Relaxed structures: P42/ncm AuI(001) on P63/mmc AgAlO2(10-10)

6 cells of AuI(001) on 3 of AgAlO2(10-10), with [100] along [1-210]; the film is strained by +0.6% and −4.8% in the plane and +2.1% along its normal. The learned potential PET-MAD placed the film on the substrate, for up to three pairs of terminations. DFT then relaxed up to 6 Å on each side of the interface, with the rest of the substrate held and the rest of the film rigid, and the same atoms of each slab alone.

The interface (48 Ag, 48 Al, 36 Au, 36 I and 96 O atoms), relaxed in r2SCAN+rVV10:
264
Lattice="8.6075 0 0 0 12.2236 0 0 0 53.76" pbc="T T F"
Ag 0.002 3.053 6.535
Ag 2.872 3.053 6.535
Ag 5.741 3.053 6.535
O 2.868 0.948 6.716
O 5.737 0.948 6.716
O 8.607 0.948 6.716
O 2.867 5.158 6.716
O 5.737 5.158 6.716
O 8.606 5.158 6.716
Al 1.434 0.211 7.553
Al 4.303 0.211 7.553
Al 7.172 0.211 7.553
Al 1.434 5.895 7.552
Al 4.303 5.895 7.552
Al 7.172 5.895 7.552
O 2.868 7.041 8.255
O 5.737 7.041 8.255
O 8.606 7.041 8.255
Ag 0.001 9.167 8.256
Ag 2.87 9.167 8.256
Ag 5.739 9.167 8.256
O 2.868 11.29 8.256
O 5.737 11.29 8.256
O 8.606 11.29 8.256
Ag 1.435 3.055 9.132
Ag 4.304 3.055 9.132
Ag 7.173 3.055 9.132
O 1.435 0.957 9.241
O 4.304 0.957 9.241
O 7.173 0.957 9.241
O 1.434 5.152 9.241
O 4.304 5.152 9.241
O 7.173 5.152 9.241
Al 0 6.134 10.005
Al 2.869 6.134 10.005
Al 5.738 6.134 10.005
Al 0 12.2 10.005
Al 2.869 12.2 10.005
Al 5.738 12.2 10.005
O 1.435 7.079 10.821
O 4.304 7.079 10.821
O 7.173 7.079 10.821
Ag 1.436 9.167 10.792
Ag 4.305 9.167 10.792
Ag 7.174 9.167 10.792
O 1.434 11.254 10.821
O 4.303 11.254 10.821
O 7.173 11.254 10.821
Ag 0.001 3.056 11.638
Ag 2.87 3.056 11.638
Ag 5.74 3.056 11.638
O 0 0.942 11.662
O 2.869 0.942 11.662
O 5.739 0.942 11.662
O 0 5.169 11.662
O 2.869 5.169 11.662
O 5.738 5.169 11.662
Al 1.435 0 12.483
Al 4.304 0 12.483
Al 7.173 0 12.483
Al 1.435 6.112 12.483
Al 4.304 6.112 12.483
Al 7.173 6.112 12.483
O 0 7.065 13.312
O 2.869 7.065 13.312
O 5.738 7.065 13.312
Ag 0 9.168 13.312
Ag 2.869 9.168 13.312
Ag 5.738 9.168 13.312
O 0 11.27 13.312
O 2.869 11.27 13.312
O 5.738 11.27 13.312
O 1.435 0.954 14.14
O 4.304 0.954 14.14
O 7.173 0.954 14.14
Ag 1.435 3.056 14.14
Ag 4.304 3.056 14.14
Ag 7.173 3.056 14.14
O 1.435 5.158 14.14
O 4.304 5.158 14.14
O 7.173 5.158 14.14
Al 0 0 14.968
Al 2.869 0 14.968
Al 5.738 0 14.968
Al 0 6.112 14.968
Al 2.869 6.112 14.968
Al 5.738 6.112 14.968
O 1.435 7.065 15.796
O 4.304 7.065 15.796
O 7.173 7.065 15.796
Ag 1.435 9.168 15.796
Ag 4.304 9.168 15.796
Ag 7.173 9.168 15.796
O 1.435 11.27 15.796
O 4.304 11.27 15.796
O 7.173 11.27 15.796
O 0 0.954 16.625
O 2.869 0.954 16.625
O 5.738 0.954 16.625
Ag 0 3.056 16.625
Ag 2.869 3.056 16.625
Ag 5.738 3.056 16.625
O 0 5.158 16.625
O 2.869 5.158 16.625
O 5.738 5.158 16.625
Al 1.435 0 17.453
Al 4.304 0 17.453
Al 7.173 0 17.453
Al 1.435 6.112 17.453
Al 4.304 6.112 17.453
Al 7.173 6.112 17.453
O 0 7.065 18.281
O 2.869 7.065 18.281
O 5.738 7.065 18.281
Ag 0 9.168 18.281
Ag 2.869 9.168 18.281
Ag 5.738 9.168 18.281
O 0 11.27 18.281
O 2.869 11.27 18.281
O 5.738 11.27 18.281
O 1.435 0.954 19.11
O 4.304 0.954 19.11
O 7.173 0.954 19.11
Ag 1.435 3.056 19.11
Ag 4.304 3.056 19.11
Ag 7.173 3.056 19.11
O 1.435 5.158 19.11
O 4.304 5.158 19.11
O 7.173 5.158 19.11
Al 0 0 19.938
Al 2.869 0 19.938
Al 5.738 0 19.938
Al 0 6.112 19.938
Al 2.869 6.112 19.938
Al 5.738 6.112 19.938
O 1.435 7.055 20.763
O 4.304 7.055 20.763
O 7.173 7.054 20.764
Ag 1.437 9.168 20.785
Ag 4.304 9.168 20.786
Ag 7.173 9.168 20.784
O 1.435 11.281 20.765
O 4.304 11.281 20.765
O 7.173 11.281 20.765
O 0.001 0.968 21.61
O 2.87 0.967 21.61
O 5.738 0.968 21.609
Ag 0.001 3.054 21.64
Ag 2.87 3.055 21.641
Ag 5.739 3.054 21.641
O 0.001 5.142 21.605
O 2.87 5.143 21.606
O 5.738 5.142 21.605
Al 1.436 0.023 22.419
Al 4.304 0.023 22.419
Al 7.173 0.023 22.418
Al 1.436 6.087 22.41
Al 4.304 6.087 22.411
Al 7.173 6.085 22.411
O 0.002 7.068 23.184
O 2.87 7.071 23.188
O 5.737 7.068 23.186
O 0.002 11.264 23.19
O 2.87 11.263 23.195
O 5.737 11.264 23.19
Ag 0.004 9.167 23.289
Ag 2.873 9.168 23.305
Ag 5.735 9.167 23.297
O 1.436 0.938 24.174
O 4.304 0.938 24.173
O 7.174 0.941 24.169
Ag 1.437 3.051 24.199
Ag 4.304 3.051 24.199
Ag 7.174 3.051 24.199
O 1.437 5.167 24.161
O 4.303 5.168 24.162
O 7.174 5.163 24.158
Al 0.006 6.304 24.85
Al 2.871 6.313 24.857
Al 5.734 6.306 24.853
Al 0.003 12.018 24.866
Al 2.872 12.013 24.874
Al 5.736 12.016 24.867
O 4.307 7.047 25.706
O 7.176 7.048 25.677
O 1.432 7.051 25.696
O 1.432 11.268 25.7
O 4.308 11.272 25.71
O 7.174 11.269 25.685
Ag 7.179 9.149 25.847
Ag 1.427 9.154 25.897
Ag 4.314 9.156 25.927
I 2.862 1.907 28.332
I 7.179 1.909 28.328
I 2.888 6.04 28.576
I 7.161 6.051 28.573
I 2.763 10.098 28.635
I 7.032 10.127 28.693
Au 1.841 0.902 30.588
Au 6.143 0.913 30.587
Au 3.947 2.892 30.558
Au 8.253 2.888 30.561
Au 1.782 4.925 30.681
Au 6.106 4.921 30.702
Au 3.955 6.96 30.806
Au 8.242 6.963 30.805
Au 1.805 8.988 30.82
Au 3.98 11.061 30.774
Au 8.295 11.077 30.802
Au 6.105 8.986 30.869
I 0.643 3.871 32.815
I 4.939 3.859 32.819
I 5.201 12.117 32.85
I 0.917 12.13 32.87
I 5 7.949 33.021
I 0.715 7.973 32.992
I 2.896 1.868 35.698
I 7.2 1.868 35.698
I 2.896 5.942 35.698
I 7.2 5.942 35.698
I 2.896 10.017 35.698
I 7.2 10.017 35.698
Au 3.975 0.859 37.884
Au 8.279 0.859 37.884
Au 1.826 2.897 37.879
Au 6.13 2.897 37.879
Au 3.975 4.934 37.884
Au 8.279 4.934 37.884
Au 1.826 6.971 37.879
Au 6.13 6.971 37.879
Au 3.975 9.008 37.884
Au 8.279 9.008 37.884
Au 1.826 11.046 37.879
Au 6.13 11.046 37.879
I 0.745 3.909 40.063
I 5.048 3.909 40.063
I 0.745 7.984 40.063
I 5.048 7.984 40.063
I 0.745 12.059 40.063
I 5.048 12.059 40.063
I 2.896 1.882 42.845
I 7.2 1.882 42.845
I 2.896 5.957 42.845
I 7.2 5.957 42.845
I 2.896 10.031 42.845
I 7.2 10.031 42.845
Au 1.818 0.852 45.037
Au 6.122 0.852 45.037
Au 3.977 2.894 45.039
Au 8.28 2.894 45.039
Au 1.818 4.927 45.037
Au 6.122 4.927 45.037
Au 3.977 6.969 45.039
Au 8.28 6.969 45.039
Au 1.818 9.001 45.037
Au 6.122 9.001 45.037
Au 3.977 11.043 45.039
Au 8.28 11.043 45.039
I 0.751 3.913 47.239
I 5.054 3.913 47.239
I 0.751 7.987 47.239
I 5.054 7.987 47.239
I 0.751 12.062 47.239
I 5.054 12.062 47.239

The strained slab of P42/ncm AuI(001) alone (36 Au and 36 I atoms), relaxed in r2SCAN+rVV10:
72
Lattice="8.6075 0 0 0 12.2236 0 0 0 32" pbc="T T F"
I 2.892 1.863 6.66
I 7.196 1.863 6.66
I 2.892 5.937 6.66
I 7.196 5.937 6.66
I 2.892 10.012 6.66
I 7.196 10.012 6.66
Au 1.817 0.844 8.846
Au 6.121 0.844 8.846
Au 3.966 2.88 8.847
Au 8.27 2.88 8.847
Au 1.817 4.919 8.846
Au 6.121 4.919 8.846
Au 3.966 6.954 8.847
Au 8.27 6.954 8.847
Au 1.817 8.993 8.846
Au 6.121 8.993 8.846
Au 3.966 11.029 8.847
Au 8.27 11.029 8.847
I 0.74 3.901 11.028
I 5.043 3.901 11.028
I 0.74 7.975 11.028
I 5.043 7.975 11.028
I 0.74 12.05 11.028
I 5.043 12.05 11.028
I 2.894 1.863 13.805
I 7.198 1.863 13.805
I 2.894 5.938 13.805
I 7.198 5.938 13.805
I 2.894 10.012 13.805
I 7.198 10.012 13.805
Au 3.974 0.854 15.991
Au 8.277 0.854 15.991
Au 1.824 2.892 15.986
Au 6.128 2.892 15.986
Au 3.974 4.929 15.991
Au 8.277 4.929 15.991
Au 1.824 6.966 15.986
Au 6.128 6.966 15.986
Au 3.974 9.004 15.991
Au 8.277 9.004 15.991
Au 1.824 11.041 15.986
Au 6.128 11.041 15.986
I 0.743 3.905 18.169
I 5.047 3.905 18.169
I 0.743 7.979 18.169
I 5.047 7.979 18.169
I 0.743 12.054 18.169
I 5.047 12.054 18.169
I 2.895 1.877 20.952
I 7.198 1.877 20.952
I 2.895 5.952 20.952
I 7.198 5.952 20.952
I 2.895 10.026 20.952
I 7.198 10.026 20.952
Au 1.816 0.847 23.144
Au 6.12 0.847 23.144
Au 3.975 2.89 23.145
Au 8.279 2.89 23.145
Au 1.816 4.922 23.144
Au 6.12 4.922 23.144
Au 3.975 6.964 23.145
Au 8.279 6.964 23.145
Au 1.816 8.996 23.144
Au 6.12 8.996 23.144
Au 3.975 11.039 23.145
Au 8.279 11.039 23.145
I 0.749 3.908 25.346
I 5.053 3.908 25.346
I 0.749 7.983 25.346
I 5.053 7.983 25.346
I 0.749 12.057 25.346
I 5.053 12.057 25.346
